Relaxed structures: In0.125Ga0.875Sb/In0.5Al0.5As0.3125Sb0.6875 on In0.375Al0.625Sb(001)

Each layer is strained to the substrate's lattice, and an alloy is one quasirandom cell.

Bulk In0.125Ga0.875Sb, strained in its (001) plane (14 Ga, 2 In and 16 Sb atoms), relaxed in r2SCAN+rVV10:
32
Lattice="8.9095 0 0 0 8.9095 0 0 0 12.0686" pbc="T T T"
Ga 0.019 4.475 0.728
Ga 4.439 4.472 0.732
In 0.016 8.899 0.733
Ga 4.433 8.892 0.734
Sb 6.684 4.54 2.185
Sb 2.313 0.002 2.342
Sb 2.229 4.457 2.264
Sb 6.59 8.817 2.263
Ga 2.249 2.246 3.8
In 6.671 2.243 3.793
Ga 2.245 6.666 3.796
Ga 6.664 6.66 3.792
Sb 0 6.683 5.278
Sb 4.454 6.666 5.306
Sb 0.09 2.225 5.354
Sb 4.373 2.236 5.381
Ga 0.018 4.471 6.805
Ga 4.439 4.469 6.811
Ga 0.017 8.892 6.812
Ga 4.438 8.89 6.819
Sb 6.683 0.001 8.298
Sb 2.241 4.469 8.295
Sb 6.669 4.454 8.268
Sb 2.226 8.896 8.325
Ga 2.243 2.246 9.786
Ga 6.664 2.246 9.781
Ga 2.242 6.666 9.782
Ga 6.663 6.665 9.776
Sb 8.908 2.318 11.24
Sb 0.01 6.599 11.214
Sb 4.454 2.228 11.316
Sb 4.439 6.681 11.289

A superlattice of the two layers (14 Al, 9 As, 20 Ga, 14 In and 39 Sb atoms), relaxed in r2SCAN:
96
Lattice="8.9095 0 0 0 8.9095 0 0 0 36.334" pbc="T T T"
Ga 0.073 4.469 0.594
In 0.043 8.894 0.633
Ga 4.418 0.056 0.738
Ga 4.402 4.371 0.698
Sb 6.713 4.513 2.07
Sb 2.214 4.446 2.239
Sb 6.62 8.844 2.196
Sb 2.293 0.008 2.324
In 6.707 2.257 3.748
Ga 6.674 6.65 3.696
Ga 2.22 2.245 3.787
Ga 2.244 6.663 3.762
Sb 8.901 6.676 5.239
Sb 4.384 2.241 5.332
Sb 4.471 6.664 5.255
Sb 0.086 2.23 5.363
Ga 0.015 4.481 6.8
Ga 4.445 4.471 6.785
Ga 0.013 8.882 6.798
Ga 4.447 8.891 6.787
Sb 2.245 4.474 8.289
Sb 6.668 4.459 8.268
Sb 2.229 8.892 8.311
Sb 6.684 8.908 8.291
Ga 2.242 2.247 9.79
Ga 6.667 2.245 9.782
Ga 2.242 6.666 9.794
Ga 6.666 6.668 9.783
Sb 0.006 6.601 11.244
Sb 4.459 2.228 11.32
Sb 8.903 2.322 11.259
Sb 4.445 6.687 11.299
Ga 0.003 4.474 12.842
Ga 4.449 4.475 12.805
In 0.009 8.906 12.839
Ga 4.434 8.895 12.817
Sb 2.251 4.455 14.34
Sb 6.656 4.539 14.323
Sb 2.322 0.012 14.433
Sb 6.576 8.822 14.375
In 6.621 2.229 15.944
Ga 2.284 2.258 15.899
Ga 2.258 6.664 15.87
Ga 6.63 6.679 15.934
Sb 0.022 6.642 17.347
Sb 0.107 2.284 17.408
Sb 4.404 6.698 17.476
Sb 4.338 2.219 17.594
Al 0.046 4.47 18.904
In 0.117 0.003 19.049
Al 4.403 4.493 18.999
Al 4.297 8.882 19.1
Sb 6.712 4.536 20.379
Sb 2.191 4.47 20.506
Sb 6.594 8.854 20.526
As 2.298 0.019 20.626
Al 2.15 6.773 21.923
Al 2.238 2.177 21.998
Al 6.781 6.648 22.003
In 6.653 2.292 22.085
As 0.039 6.687 23.281
As 0.139 2.236 23.365
Sb 4.431 6.583 23.365
As 4.293 2.343 23.457
In 0.051 8.896 24.798
In 4.413 0.072 24.866
Al 4.3 4.384 24.918
In 0.129 4.478 24.856
Sb 6.586 4.429 26.346
Sb 6.703 0.019 26.447
As 2.323 4.533 26.437
Sb 2.215 8.819 26.567
In 2.258 2.351 27.999
Al 2.268 6.527 27.959
In 6.655 2.247 28.114
In 6.643 6.656 28.079
Sb 0.133 6.562 29.576
Sb 0.039 2.328 29.69
Sb 4.314 6.682 29.692
Sb 4.413 2.205 29.81
Al 0.049 4.469 31.225
Al 4.42 4.48 31.216
In 0.153 8.883 31.217
Al 4.286 8.867 31.317
Sb 6.686 4.546 32.649
Sb 6.625 8.809 32.691
Sb 2.241 4.433 32.769
As 2.289 0.016 32.855
Al 2.157 6.759 34.147
Al 2.257 2.153 34.267
In 6.66 2.238 34.267
Al 6.786 6.663 34.252
As 0.054 6.609 35.514
As 0.115 2.302 35.59
Sb 4.428 6.686 35.618
As 4.353 2.2 35.705
